Relaxed structures from a DFT study of these cases:
- an O vacancy with added 2 Cl near the interface of amorphous HfO2 on amorphous In2O3
- an O vacancy near the interface of amorphous HfO2 on amorphous In2O3

They can include metastable forms and reference structures, such as a clean host or a free molecule. Learned potentials proposed many of the starting structures, and made any amorphous part.

A periodic cell (Cl2Hf40In52O157, charge +3, net moment 1 μB), relaxed in r2SCAN:
251
Lattice="11 0 0 0 11 0 0 0 26.2338" pbc="T T T"
O 10.907 9.483 0.01
Hf 7.731 8.155 0.215
O 5.866 9.511 0.241
Hf 5.467 5.557 0.251
O 9.544 7.198 0.349
O 1.093 0.804 0.517
O 10.931 4.573 0.487
In 9.795 0.186 0.624
In 1.794 5.66 0.643
O 3.801 6.533 0.597
O 7.73 0.868 0.723
O 2.688 3.672 0.973
In 0.743 2.801 1.196
O 2.716 9.603 1.188
In 5.745 0.391 1.352
In 4.381 8.365 1.462
O 3.792 1.283 1.555
O 6.426 7.324 1.671
O 8.641 9.402 1.673
O 9.895 1.973 1.812
In 10.649 8.438 1.918
In 7.937 2.914 1.992
O 5.53 4.688 2.042
O 1.517 7.41 2.16
In 2.132 0.204 2.43
O 6.1 2.085 2.589
In 4.177 3.124 2.641
O 1.093 5.221 2.839
O 8.201 4.784 3.003
O 0.181 10.292 3.057
O 1.385 2.099 3.172
O 5.559 10.215 3.184
In 7.405 9.214 3.305
In 6.436 5.998 3.414
In 10.096 5.452 3.501
O 4.252 7.593 3.476
O 10.02 7.553 3.741
In 10.306 1.516 3.832
In 2.435 6.577 3.929
O 8.266 2.075 4.051
O 3.497 4.586 4.141
In 6.321 1.04 4.505
O 10.463 3.569 4.54
O 7.139 7.614 4.49
O 2.653 10.642 4.461
O 4.33 2.079 4.591
In 1.571 3.733 4.571
In 4.221 9.162 4.899
O 7.811 10.497 4.892
In 0.77 9.709 5.041
In 8.273 3.686 5.42
O 6.388 5.085 5.387
O 2.213 8.175 5.4
O 10.651 0.568 5.629
O 9.244 5.563 5.619
O 1.328 5.667 5.607
In 8.921 7.587 5.633
In 4.772 3.795 5.779
In 3.152 0.99 6.054
O 6.67 2.466 6.153
O 5.058 10.781 6.159
O 1.775 2.678 6.362
O 10.313 8.993 6.448
In 8.903 10.667 6.597
O 4.588 7.991 6.699
In 10.763 5.041 6.969
In 6.018 6.402 7.117
In 2.628 6.846 7.097
O 4.166 5.271 7.244
O 7.56 7.948 7.178
O 9.617 3.208 7.318
In 0.266 1.675 7.437
O 4.159 2.417 7.413
O 1.823 10.982 7.473
In 5.952 1.417 7.774
In 5.709 9.395 7.906
O 7.345 10.821 8.068
O 1.557 5.181 8.167
O 10.023 0.205 8.321
O 10.065 6.561 8.28
In 2.933 3.711 8.485
In 0.203 9.354 8.46
O 7.27 5.226 8.573
O 1.69 7.858 8.747
O 4.657 0.062 8.984
In 8.223 7.231 9.098
O 1.43 2.265 9.244
O 5.973 7.73 9.154
In 8.646 3.48 9.26
In 2.607 0.488 9.439
O 6.629 2.461 9.485
In 0.536 6.034 9.746
O 9.497 8.915 9.718
O 10.393 4.32 9.927
In 8.584 10.841 9.993
O 4.042 4.171 10.167
In 6.039 4.553 10.154
O 1.172 10.19 10.249
O 9.303 1.808 10.611
In 5.572 0.99 10.766
In 2.11 8.48 10.865
O 6.636 10.112 10.865
O 3.594 1.851 10.999
In 0.342 2.872 11.045
O 3.697 7.311 11.1
O 7.876 7.318 11.241
In 5.732 8.027 11.224
O 7.833 4.283 11.255
O 0.422 7.261 11.412
O 1.641 4.801 11.494
O 5.729 5.887 11.776
In 9.613 8.277 11.881
Cl 3.69 10.524 11.922
In 3.665 5.352 11.989
O 8.933 10.323 12.124
In 8.314 2.64 12.409
O 6.626 1.386 12.478
O 0.998 1.564 12.647
In 7.626 5.793 12.809
O 10.287 3.653 12.851
In 0.238 5.513 12.931
In 3.023 2.29 13.122
O 4.529 3.649 13.099
In 7.005 10.42 13.095
In 10.573 0.02 13.178
O 5.734 8.758 13.306
O 9.474 6.64 13.413
Cl 2.529 8.395 13.575
O 10.723 9.012 13.561
O 9.296 1.558 13.963
O 7.323 3.688 14.193
O 1.677 3.821 14.187
O 3.973 5.9 14.212
O 3.692 0.996 14.603
Hf 0.142 2.606 14.603
O 6.505 6.292 14.563
Hf 5.401 4.292 14.828
O 0.736 6.292 14.802
Hf 4.8 7.771 14.86
O 0.543 0.511 15.047
In 2.297 10.463 14.972
O 7.03 0.232 15.1
Hf 10.338 7.831 15.171
O 8.371 8.53 15.236
Hf 8.007 2.195 15.572
Hf 2.409 5.412 15.559
O 9.737 3.559 15.68
O 1.127 8.772 15.832
O 3.638 3.792 15.959
O 3.916 9.687 15.997
Hf 5.005 0.574 16.19
O 5.964 2.515 16.152
O 3.283 7.114 16.319
O 9.41 6.349 16.403
O 5.906 8.161 16.391
O 9.236 0.815 16.523
Hf 7.341 6.859 16.484
O 0.966 2.358 16.596
Hf 8.175 10.059 16.565
O 5.876 5.265 16.673
O 10.236 9.425 16.928
Hf 0.152 0.694 17.421
Hf 9.461 4.595 17.384
O 1.775 4.974 17.417
O 8.067 3.107 17.488
Hf 2.411 8.449 17.513
O 6.336 10.663 17.45
O 3.761 1.111 17.618
Hf 2.637 3.053 17.677
O 1.69 10.372 17.794
O 7.992 8.319 17.883
Hf 6.317 3.936 18.024
O 0.772 7.468 18.215
O 7.74 5.548 18.282
O 4.474 3.387 18.565
O 8.55 10.384 18.788
O 10.693 4.374 18.867
Hf 10.009 8.545 18.856
O 10.168 1.502 19.037
O 1.582 1.595 18.962
Hf 6.635 9.627 19.14
O 3.283 8.985 19.274
Hf 3.025 0.108 19.403
Hf 1.284 5.761 19.432
O 5.926 7.807 19.507
O 3.227 6.231 19.59
O 2.212 3.827 19.671
O 9.19 7.092 19.943
O 5.059 10.724 19.883
O 6.207 4.426 20.096
Hf 0.331 2.851 20.167
Hf 7.237 6.347 20.244
O 10.574 9.83 20.259
Hf 9.002 0.559 20.432
Hf 4.168 3.625 20.542
O 7.279 1.753 20.604
Hf 4.118 7.572 20.619
O 0.621 7.352 20.729
O 3.731 1.655 20.805
O 7.268 10.187 21.043
O 0.375 4.846 21.232
O 2.007 10.677 21.216
O 9.665 2.418 21.346
O 8.499 5.079 21.345
Hf 5.701 0.731 21.548
O 5.556 6.531 21.604
Hf 0.924 9.037 21.781
Hf 7.52 3.433 21.85
Hf 9.983 6.468 21.881
O 1.158 2.395 22.027
O 3.274 4.685 22.003
O 7.874 7.548 21.996
O 2.871 7.972 22.143
O 5.446 2.804 22.161
O 9.396 0.055 22.368
O 10.082 8.465 22.674
O 4.32 10.851 22.712
Hf 2.55 0.998 22.823
Hf 8.109 9.501 22.881
Hf 1.395 4.381 23.061
Hf 10.308 1.7 23.288
O 6.558 4.695 23.273
O 0.653 6.363 23.303
Hf 6.641 6.717 23.435
O 6.842 0.262 23.482
O 8.321 2.726 23.512
Hf 4.526 4.35 23.623
O 6.228 8.752 23.66
O 0.887 0.483 23.814
O 3.059 2.774 23.812
O 9.18 6.241 23.931
O 1.216 8.933 23.874
O 10.858 3.552 24.076
Hf 2.7 7.245 24.112
O 4.704 6.35 24.155
O 2.576 5.176 24.531
Hf 5.089 10.247 24.527
Hf 10.509 7.813 24.733
O 8.627 8.978 24.809
O 3.199 0.376 24.865
O 9.405 1.033 25.002
O 3.576 8.873 24.979
Hf 7.483 1.719 25.074
In 9.422 4.645 25.275
O 5.524 1.117 25.521
O 4.992 3.861 25.545
O 6.968 6.517 25.502
Hf 1.816 10.062 25.545
O 1.295 7.295 25.678
In 3.593 2.219 25.847
O 7.892 3.519 26.145

A periodic cell (Cl2Hf40In52O157, charge +3, net moment 1 μB), relaxed in r2SCAN:
251
Lattice="11 0 0 0 11 0 0 0 26.2338" pbc="T T T"
O 10.861 9.46 0.007
Hf 7.691 8.123 0.234
O 5.817 9.472 0.241
Hf 5.48 5.51 0.317
O 9.503 7.165 0.344
O 1.054 0.776 0.514
O 10.925 4.542 0.48
In 9.761 0.167 0.63
In 1.783 5.638 0.628
O 3.805 6.481 0.603
O 7.697 0.831 0.713
O 2.671 3.644 0.964
In 0.719 2.774 1.209
O 2.699 9.583 1.167
In 5.72 0.35 1.369
In 4.351 8.326 1.475
O 3.77 1.256 1.56
O 6.402 7.242 1.659
O 8.613 9.362 1.682
O 9.86 1.944 1.83
In 10.634 8.399 1.919
In 7.913 2.908 2.026
O 5.547 4.622 2.083
O 1.507 7.362 2.148
In 2.112 0.17 2.432
O 6.093 2.031 2.607
In 4.165 3.076 2.664
O 1.088 5.19 2.832
O 8.226 4.812 2.923
O 0.172 10.246 3.039
O 1.368 2.064 3.159
O 5.552 10.166 3.188
In 7.412 9.208 3.343
In 6.466 5.958 3.439
In 10.1 5.423 3.53
O 4.241 7.564 3.478
O 10.068 7.534 3.773
In 10.284 1.504 3.856
In 2.429 6.538 3.934
O 8.246 2.098 4.086
O 3.493 4.549 4.135
In 6.311 1.019 4.543
O 10.467 3.542 4.542
O 7.184 7.579 4.49
O 2.64 10.601 4.462
O 4.326 2.05 4.614
In 1.573 3.692 4.571
In 4.213 9.126 4.915
O 7.834 10.507 4.895
In 0.76 9.65 5.016
O 6.412 5.031 5.391
O 2.221 8.13 5.416
In 8.269 3.652 5.508
O 10.661 0.528 5.628
O 9.262 5.523 5.639
O 1.334 5.622 5.609
In 8.961 7.548 5.66
In 4.756 3.759 5.809
In 3.152 0.943 6.072
O 5.064 10.757 6.145
O 6.646 2.434 6.199
O 1.768 2.585 6.305
O 10.34 8.971 6.464
In 8.93 10.637 6.611
O 4.621 7.962 6.703
In 10.8 4.991 6.994
In 6.037 6.357 7.14
In 2.66 6.776 7.105
O 4.199 5.248 7.203
O 7.582 7.923 7.182
O 9.62 3.169 7.318
In 0.295 1.654 7.452
O 4.128 2.377 7.479
O 1.848 10.949 7.53
In 5.942 1.386 7.824
In 5.757 9.346 7.905
O 7.378 10.804 8.063
O 1.611 5.112 8.177
O 10.136 6.56 8.249
O 10.064 0.186 8.329
In 0.302 9.375 8.46
O 7.323 5.202 8.569
In 3.01 3.667 8.687
O 1.757 7.828 8.772
O 4.72 10.944 8.994
In 8.292 7.195 9.078
O 6.01 7.68 9.17
O 1.41 2.267 9.257
In 8.649 3.451 9.261
In 2.688 0.524 9.47
O 6.643 2.458 9.514
In 0.59 6.018 9.743
O 9.58 8.893 9.699
O 10.395 4.331 9.882
O 4.094 4.694 10.049
In 8.652 10.818 9.985
In 6.088 4.592 10.199
O 1.272 10.205 10.288
O 9.346 1.792 10.621
O 3.719 1.94 10.734
In 5.617 0.901 10.783
In 2.187 8.482 10.85
O 6.784 10.071 10.886
In 0.353 2.931 11.05
O 7.964 7.248 11.21
In 5.849 8 11.239
O 7.874 4.278 11.263
O 3.779 7.426 11.35
O 0.486 7.247 11.416
O 1.649 4.806 11.502
In 9.679 8.246 11.834
O 5.795 5.881 11.896
In 3.678 5.398 12.015
O 9.099 10.286 12.127
Cl 3.915 10.489 12.123
In 8.329 2.619 12.387
O 6.701 1.305 12.494
O 1.069 1.655 12.679
In 3.236 2.027 12.803
O 10.279 3.7 12.838
In 7.684 5.771 12.87
In 0.272 5.556 13.001
O 4.415 3.678 13.148
In 10.672 0.084 13.175
In 7.196 10.353 13.175
O 5.917 8.689 13.299
O 9.492 6.728 13.444
Cl 2.257 8.613 13.516
O 10.907 9.029 13.542
O 9.335 1.593 13.967
O 7.289 3.725 14.156
O 1.506 4.12 14.295
O 3.958 6.032 14.251
Hf 0.191 2.682 14.589
O 3.554 1.225 14.684
O 6.546 6.245 14.663
Hf 5.341 4.372 14.821
Hf 4.794 7.95 14.812
O 0.715 6.519 14.856
O 8.546 9.067 14.867
O 6.997 0.399 15.107
O 0.51 0.523 15.085
In 2.307 10.576 15.245
Hf 10.281 7.949 15.255
Hf 8.008 2.285 15.53
O 9.741 3.634 15.649
Hf 2.377 5.548 15.574
O 4.184 9.836 15.555
O 1.137 8.774 15.94
O 3.584 3.917 15.991
Hf 5.024 0.709 16.091
O 5.943 2.645 16.151
O 9.219 6.452 16.32
O 5.994 8.29 16.278
O 3.242 7.321 16.353
Hf 8.126 10.17 16.525
O 9.194 0.9 16.56
O 0.932 2.384 16.598
Hf 7.17 6.789 16.587
O 5.709 5.312 16.783
O 10.159 9.487 16.945
Hf 9.431 4.673 17.327
Hf 0.104 0.711 17.416
O 8.054 3.201 17.443
O 1.666 5.038 17.395
O 6.274 10.736 17.426
O 3.696 1.093 17.539
Hf 2.586 3.131 17.634
Hf 2.216 8.276 17.731
O 1.676 10.338 17.736
O 7.941 8.378 17.79
Hf 6.264 3.932 18.039
O 0.468 7.394 18.202
O 7.681 5.562 18.314
O 4.431 3.318 18.581
O 8.465 10.416 18.799
O 1.552 1.63 18.943
O 10.599 4.362 18.851
Hf 9.834 8.598 18.856
O 10.135 1.485 19.053
Hf 6.558 9.675 19.096
O 2.954 6.587 19.296
O 3.28 9.109 19.266
Hf 3.014 0.171 19.36
O 5.867 7.826 19.425
Hf 1.12 5.754 19.452
O 2.18 3.908 19.645
O 5.041 10.804 19.868
O 9.057 7.154 19.967
O 6.124 4.425 20.107
Hf 0.282 2.846 20.161
Hf 7.143 6.359 20.278
O 10.488 9.85 20.263
Hf 8.951 0.562 20.451
Hf 4.025 7.633 20.548
O 7.233 1.765 20.615
Hf 4.127 3.57 20.557
O 0.526 7.358 20.739
O 3.653 1.644 20.835
O 7.21 10.173 21.044
O 0.291 4.836 21.224
O 1.937 10.687 21.19
O 8.448 5.076 21.316
O 9.626 2.413 21.351
O 5.448 6.595 21.538
Hf 5.678 0.72 21.582
Hf 0.844 9.063 21.773
Hf 7.468 3.442 21.859
O 3.234 4.718 21.949
Hf 9.901 6.479 21.899
O 1.122 2.409 22.005
O 7.795 7.518 22.037
O 2.795 7.998 22.076
O 5.397 2.785 22.176
O 9.331 0.057 22.388
O 10.005 8.468 22.679
O 4.269 10.838 22.708
Hf 2.5 0.987 22.801
Hf 8.048 9.498 22.892
Hf 1.342 4.374 23.045
O 6.467 4.739 23.208
Hf 10.259 1.702 23.297
O 0.635 6.37 23.265
Hf 6.495 6.754 23.437
O 6.793 0.271 23.489
O 8.259 2.745 23.525
Hf 4.451 4.358 23.622
O 6.152 8.783 23.637
O 0.832 0.485 23.789
O 3.011 2.775 23.787
O 9.193 6.22 23.949
O 1.151 8.937 23.86
O 10.814 3.557 24.062
O 4.583 6.384 24.061
Hf 2.616 7.245 24.06
O 2.522 5.165 24.514
Hf 5.021 10.247 24.541
Hf 10.459 7.806 24.737
O 8.56 8.959 24.817
O 3.144 0.38 24.858
O 3.511 8.869 24.942
O 9.368 1.05 25.013
Hf 7.438 1.72 25.094
In 9.395 4.638 25.306
O 5.48 1.106 25.539
O 4.966 3.867 25.526
O 6.891 6.516 25.467
Hf 1.773 10.049 25.548
O 1.256 7.278 25.664
In 3.564 2.211 25.846
O 7.843 3.52 26.165

A periodic cell (Cl2Hf40In52O157, charge +4), relaxed in r2SCAN:
251
Lattice="11 0 0 0 11 0 0 0 26.2338" pbc="T T T"
O 10.904 9.475 0.008
Hf 7.703 8.148 0.219
Hf 5.477 5.551 0.257
O 9.508 7.2 0.342
O 5.828 9.507 0.253
O 1.064 0.807 0.518
O 10.899 4.57 0.529
O 3.791 6.515 0.542
In 9.767 0.174 0.627
O 7.705 0.865 0.726
In 1.773 5.647 0.661
O 2.668 3.671 0.969
In 0.726 2.8 1.225
O 2.713 9.639 1.152
In 5.715 0.386 1.36
In 4.327 8.343 1.425
O 3.77 1.295 1.554
O 6.407 7.281 1.64
O 8.64 9.398 1.67
O 9.878 1.956 1.819
In 10.669 8.412 1.917
In 7.923 2.9 1.991
O 5.507 4.681 2.041
O 1.493 7.342 2.086
In 2.118 0.194 2.426
O 6.085 2.082 2.59
In 4.162 3.122 2.645
O 1.07 5.092 2.89
O 8.17 4.758 3.029
O 0.182 10.266 3.071
O 1.371 2.068 3.188
O 5.566 10.226 3.213
In 7.416 9.229 3.307
In 6.403 5.999 3.411
O 4.235 7.573 3.438
In 10.075 5.421 3.483
O 10.005 7.515 3.72
In 10.292 1.484 3.833
In 2.383 6.575 3.874
O 8.255 2.052 4.048
O 3.489 4.578 4.149
O 2.676 10.619 4.439
In 6.319 1.031 4.498
O 7.124 7.618 4.474
O 4.331 2.069 4.588
O 10.436 3.535 4.553
In 1.555 3.719 4.576
In 4.231 9.133 4.879
O 7.809 10.489 4.91
In 0.794 9.714 5.064
In 8.258 3.681 5.402
O 6.375 5.081 5.378
O 2.22 8.154 5.372
O 10.644 0.553 5.634
O 9.238 5.549 5.625
O 1.322 5.663 5.608
In 8.916 7.572 5.605
In 4.764 3.783 5.78
In 3.149 0.983 6.012
O 6.656 2.467 6.143
O 5.059 10.764 6.189
O 1.768 2.658 6.355
O 10.311 8.968 6.436
In 8.912 10.65 6.604
O 4.601 7.96 6.679
In 10.761 5.018 6.964
In 6.032 6.378 7.105
In 2.631 6.802 7.058
O 7.571 7.937 7.169
O 9.617 3.177 7.31
O 4.181 5.241 7.265
In 0.266 1.665 7.434
O 4.143 2.37 7.419
O 1.809 10.933 7.381
In 5.947 1.381 7.741
In 5.743 9.357 7.875
O 7.354 10.805 8.081
O 1.57 5.135 8.159
O 10.051 0.177 8.327
O 10.077 6.533 8.294
In 0.184 9.287 8.438
In 2.978 3.707 8.518
O 7.281 5.209 8.552
O 1.691 7.812 8.701
O 4.663 0.028 9.04
In 8.236 7.206 9.092
In 8.651 3.448 9.246
O 5.999 7.716 9.153
In 2.616 0.408 9.302
O 1.519 2.206 9.28
O 6.633 2.436 9.449
In 0.54 5.966 9.743
O 9.508 8.894 9.725
O 10.44 4.23 9.872
In 8.61 10.816 9.999
In 6.05 4.556 10.135
O 4.089 4.048 10.216
O 1.234 10.139 10.195
O 9.304 1.777 10.613
In 5.657 0.992 10.735
In 2.113 8.399 10.79
O 6.635 10.108 10.885
O 3.741 7.297 11.046
In 0.355 2.828 11.057
O 7.855 4.269 11.21
O 7.906 7.293 11.236
In 5.782 8.003 11.229
O 3.58 1.231 11.366
O 0.435 7.22 11.386
O 1.662 4.765 11.497
O 5.755 5.867 11.781
In 9.639 8.257 11.894
In 3.688 5.343 11.959
O 8.951 10.306 12.137
Cl 3.455 10.661 12.156
In 8.319 2.642 12.396
O 6.623 1.39 12.485
O 0.985 1.589 12.698
O 10.271 3.655 12.834
In 7.666 5.768 12.81
In 0.256 5.495 12.938
O 4.499 3.658 13.103
In 7.038 10.425 13.118
In 10.58 0.017 13.211
In 2.941 2.403 13.322
O 5.761 8.775 13.269
O 9.505 6.64 13.413
Cl 2.651 8.567 13.432
O 10.796 9.008 13.532
O 9.271 1.568 13.968
O 7.313 3.739 14.142
O 1.602 3.884 14.237
O 3.985 5.969 14.206
Hf 0.084 2.614 14.636
O 6.547 6.33 14.551
O 3.556 1.085 14.748
Hf 5.412 4.374 14.807
O 0.799 6.358 14.751
Hf 4.818 7.871 14.875
O 7.005 0.281 15.105
O 0.474 0.515 15.088
Hf 10.428 7.885 15.18
O 8.456 8.613 15.235
In 2.244 10.473 15.208
Hf 7.978 2.243 15.567
Hf 2.436 5.481 15.571
O 9.69 3.614 15.661
O 1.202 8.71 15.841
O 4.094 9.746 15.791
O 3.622 3.84 15.935
O 5.952 2.59 16.123
Hf 5.019 0.622 16.171
O 9.446 6.398 16.403
O 3.336 7.167 16.363
O 6 8.244 16.356
O 9.185 0.889 16.543
Hf 7.377 6.891 16.453
O 0.918 2.377 16.603
Hf 8.16 10.104 16.584
O 5.869 5.329 16.654
O 10.205 9.585 17.035
Hf 0.098 0.675 17.428
Hf 9.449 4.635 17.383
O 1.748 5.01 17.407
O 8.044 3.157 17.482
O 6.319 10.717 17.473
O 3.776 1.138 17.636
Hf 2.276 8.366 17.551
Hf 2.607 3.067 17.651
O 1.764 10.401 17.659
O 7.987 8.348 17.893
Hf 6.292 3.986 18.001
O 7.732 5.591 18.267
O 0.645 7.446 18.253
O 4.443 3.441 18.538
O 8.492 10.415 18.833
O 1.551 1.58 18.947
O 10.664 4.365 18.872
Hf 9.921 8.592 18.86
O 10.136 1.496 19.054
Hf 6.594 9.652 19.141
O 3.203 9.019 19.269
Hf 3.015 0.12 19.373
Hf 1.236 5.743 19.453
O 3.153 6.306 19.524
O 5.891 7.822 19.48
O 2.185 3.825 19.654
O 5.023 10.714 19.905
O 9.164 7.109 19.972
O 6.19 4.443 20.08
Hf 0.304 2.838 20.16
Hf 7.207 6.365 20.237
O 10.565 9.837 20.263
Hf 8.96 0.585 20.457
Hf 4.156 3.623 20.523
O 7.249 1.77 20.618
Hf 4.076 7.608 20.581
O 3.717 1.663 20.792
O 0.613 7.337 20.768
O 7.228 10.199 21.064
O 0.343 4.838 21.239
O 1.982 10.698 21.215
O 8.472 5.095 21.341
O 9.64 2.434 21.358
Hf 5.677 0.74 21.558
O 5.514 6.556 21.568
Hf 0.906 9.06 21.784
Hf 7.497 3.453 21.859
Hf 9.949 6.479 21.884
O 1.135 2.397 22.02
O 3.257 4.699 21.964
O 7.84 7.557 22.014
O 2.857 8.011 22.127
O 5.42 2.822 22.161
O 9.373 0.067 22.384
O 10.053 8.478 22.674
O 4.297 10.864 22.718
Hf 2.53 1.007 22.807
Hf 8.078 9.518 22.888
Hf 1.397 4.359 23.046
O 0.72 6.396 23.234
Hf 10.283 1.72 23.3
O 6.529 4.728 23.255
Hf 6.554 6.754 23.408
O 6.816 0.285 23.494
O 8.3 2.748 23.524
Hf 4.5 4.361 23.603
O 6.193 8.784 23.662
O 0.871 0.499 23.822
O 3.034 2.792 23.788
O 9.258 6.243 23.943
O 1.185 8.951 23.88
O 10.853 3.57 24.082
O 4.644 6.38 24.094
Hf 2.675 7.254 24.082
O 2.562 5.173 24.511
Hf 5.058 10.268 24.538
Hf 10.461 7.863 24.734
O 8.598 9.004 24.819
O 3.184 0.415 24.858
O 9.386 1.048 25.013
O 3.529 8.894 24.973
Hf 7.461 1.732 25.083
In 9.417 4.657 25.299
O 5.504 1.129 25.535
O 4.983 3.874 25.522
O 6.943 6.53 25.457
Hf 1.789 10.118 25.519
O 1.222 7.212 25.627
In 3.583 2.246 25.842
O 7.868 3.539 26.155

A periodic cell (Cl2Hf40In52O157, charge +4), relaxed in r2SCAN:
251
Lattice="11 0 0 0 11 0 0 0 26.2338" pbc="T T T"
O 10.878 9.444 0.024
Hf 7.711 8.122 0.196
Hf 5.546 5.458 0.312
O 9.516 7.154 0.347
O 5.838 9.483 0.267
In 1.863 5.539 0.363
O 1.058 0.736 0.549
O 10.954 4.521 0.486
In 9.743 0.146 0.603
O 3.854 6.422 0.589
O 7.692 0.878 0.729
O 2.657 3.619 0.991
In 0.713 2.725 1.186
O 2.679 9.503 1.208
In 5.731 0.345 1.385
In 4.369 8.291 1.383
O 3.775 1.234 1.572
O 8.626 9.392 1.646
O 6.444 7.247 1.664
O 9.865 1.915 1.832
In 10.635 8.383 1.899
In 7.909 2.881 2.018
O 5.519 4.618 2.108
O 1.353 6.929 2.195
In 2.126 0.135 2.433
O 6.093 2.025 2.64
In 4.16 3.057 2.656
O 0.97 5.558 2.759
O 8.123 4.759 3.024
O 0.246 10.148 3.076
O 1.391 2.063 3.181
O 5.598 10.19 3.245
In 7.455 9.181 3.312
In 6.385 6 3.447
O 4.27 7.564 3.44
In 9.973 5.475 3.519
O 9.888 7.561 3.703
In 10.299 1.528 3.849
In 2.542 6.537 4.026
O 8.277 2.097 4.106
O 3.442 4.55 4.117
O 10.526 3.623 4.397
In 6.339 1 4.539
O 7.083 7.619 4.531
O 2.707 10.599 4.459
O 4.308 2.077 4.616
In 1.588 3.659 4.638
In 4.3 9.141 4.893
O 7.873 10.486 4.879
In 0.826 9.706 5.087
O 6.368 5.068 5.411
O 2.257 8.137 5.417
In 8.223 3.688 5.47
O 10.68 0.566 5.622
O 9.239 5.543 5.641
O 1.334 5.618 5.593
In 8.902 7.58 5.645
In 4.776 3.752 5.816
In 3.172 0.948 6.053
O 6.638 2.446 6.181
O 5.096 10.774 6.188
O 1.778 2.629 6.405
O 10.334 8.962 6.436
In 8.941 10.655 6.595
O 4.627 7.969 6.702
In 10.775 5.005 6.989
In 2.664 6.815 7.128
In 6.032 6.363 7.165
O 7.59 7.92 7.211
O 9.617 3.161 7.264
O 4.178 5.23 7.252
O 1.823 10.908 7.403
In 0.282 1.644 7.478
O 4.148 2.351 7.456
In 5.95 1.363 7.798
In 5.784 9.331 7.94
O 7.377 10.797 8.054
O 1.594 5.134 8.157
O 10.065 0.161 8.325
O 10.103 6.513 8.301
In 0.206 9.27 8.452
In 2.976 3.684 8.55
O 7.297 5.142 8.565
O 1.704 7.801 8.729
In 8.264 7.16 9.114
O 5.996 7.614 9.139
O 4.676 10.977 9.05
In 2.638 0.387 9.341
O 1.532 2.18 9.304
In 8.65 3.412 9.255
O 6.627 2.381 9.52
O 9.531 8.863 9.705
O 10.477 4.17 9.789
In 0.562 5.925 9.767
In 8.63 10.787 9.998
O 4.088 4.09 10.221
In 6.065 4.518 10.184
O 1.25 10.118 10.206
O 9.313 1.766 10.603
In 5.704 0.855 10.801
In 2.119 8.381 10.832
O 6.694 9.999 10.781
O 3.758 7.274 11.01
In 0.341 2.819 11.081
O 7.877 4.241 11.232
O 7.934 7.248 11.229
In 5.809 7.971 11.219
O 3.62 1.24 11.364
O 0.449 7.18 11.39
O 1.65 4.745 11.516
O 5.776 5.848 11.82
In 9.665 8.246 11.875
In 3.688 5.357 11.973
O 9.014 10.294 12.09
Cl 3.464 10.668 12.175
In 8.302 2.593 12.405
O 6.714 1.217 12.522
O 0.978 1.593 12.728
O 10.251 3.665 12.828
In 7.679 5.746 12.854
In 0.246 5.504 12.989
O 4.499 3.659 13.119
O 5.795 8.756 13.232
In 2.924 2.422 13.322
In 7.228 10.291 13.298
In 10.567 10.984 13.27
O 9.49 6.685 13.421
Cl 2.734 8.591 13.415
O 10.964 8.981 13.42
O 9.264 1.567 13.993
O 7.278 3.723 14.14
O 1.581 3.916 14.244
O 3.976 5.992 14.195
Hf 0.072 2.627 14.639
O 6.532 6.285 14.619
O 3.529 1.118 14.772
Hf 5.38 4.387 14.831
O 0.757 6.392 14.801
Hf 4.834 7.925 14.849
O 8.639 9.198 14.817
O 0.451 0.532 15.122
Hf 10.436 8.032 15.14
O 6.928 0.391 15.165
In 2.245 10.501 15.212
Hf 7.955 2.267 15.587
O 9.686 3.662 15.64
Hf 2.426 5.528 15.574
O 1.216 8.761 15.777
O 4.114 9.764 15.79
O 3.591 3.862 15.931
O 6.264 8.456 16.077
Hf 5.006 0.649 16.19
O 5.934 2.651 16.187
O 9.257 6.492 16.298
O 3.384 7.198 16.37
O 9.135 0.909 16.583
O 0.883 2.402 16.613
Hf 7.254 6.836 16.562
Hf 8.109 10.119 16.552
O 5.765 5.36 16.741
O 10.129 9.54 16.996
Hf 9.437 4.708 17.331
Hf 0.061 0.693 17.425
O 1.747 5.039 17.408
O 8.057 3.228 17.469
Hf 2.203 8.382 17.482
O 6.274 10.747 17.524
O 3.744 1.159 17.655
Hf 2.579 3.083 17.65
O 1.712 10.424 17.661
O 7.955 8.363 17.844
Hf 6.27 3.981 18.033
O 0.59 7.425 18.18
O 7.705 5.594 18.305
O 4.411 3.46 18.547
O 10.631 4.397 18.834
Hf 9.894 8.608 18.849
O 8.473 10.4 18.856
O 1.507 1.595 18.951
O 10.092 1.516 19.058
O 3.13 9.016 19.219
Hf 6.58 9.653 19.152
Hf 2.97 0.122 19.355
Hf 1.209 5.769 19.434
O 5.865 7.797 19.375
O 3.136 6.28 19.56
O 2.146 3.836 19.654
O 4.967 10.64 19.949
O 9.091 7.159 19.97
Hf 0.26 2.861 20.144
O 6.155 4.437 20.111
O 10.548 9.872 20.247
Hf 7.17 6.374 20.262
Hf 8.938 0.583 20.458
Hf 4.112 3.626 20.525
Hf 4.05 7.652 20.518
O 7.211 1.765 20.616
O 0.555 7.363 20.711
O 3.715 1.661 20.767
O 7.196 10.195 21.087
O 0.305 4.854 21.221
O 1.964 10.711 21.214
O 8.451 5.097 21.332
O 9.601 2.447 21.365
O 5.49 6.629 21.542
Hf 5.636 0.736 21.552
Hf 0.873 9.065 21.743
Hf 7.47 3.454 21.851
Hf 9.927 6.49 21.871
O 1.108 2.411 22.009
O 3.22 4.684 21.996
O 7.819 7.551 22.037
O 2.827 8.03 22.074
O 5.388 2.816 22.18
O 9.345 0.072 22.391
O 10.041 8.48 22.669
O 4.272 10.883 22.747
Hf 2.477 0.996 22.826
Hf 8.07 9.512 22.899
Hf 1.341 4.379 23.018
O 6.487 4.739 23.236
Hf 10.257 1.726 23.294
O 0.671 6.395 23.262
Hf 6.497 6.762 23.404
O 6.803 0.291 23.526
O 8.261 2.778 23.544
Hf 4.476 4.334 23.608
O 6.194 8.79 23.693
O 0.824 0.518 23.823
O 3.013 2.764 23.819
O 1.186 8.963 23.848
O 9.233 6.235 23.95
O 4.583 6.373 24.025
Hf 2.656 7.272 24.008
O 10.825 3.574 24.074
O 2.518 5.169 24.524
Hf 5.045 10.27 24.54
Hf 10.492 7.811 24.71
O 8.62 8.986 24.824
O 3.14 0.35 24.897
O 9.361 1.082 25.026
O 3.555 8.847 24.968
Hf 7.43 1.736 25.08
In 9.396 4.645 25.3
O 4.956 3.849 25.535
O 6.902 6.523 25.455
O 5.48 1.111 25.563
Hf 1.799 9.997 25.573
O 1.304 7.331 25.667
In 3.568 2.185 25.849
O 7.816 3.578 26.192
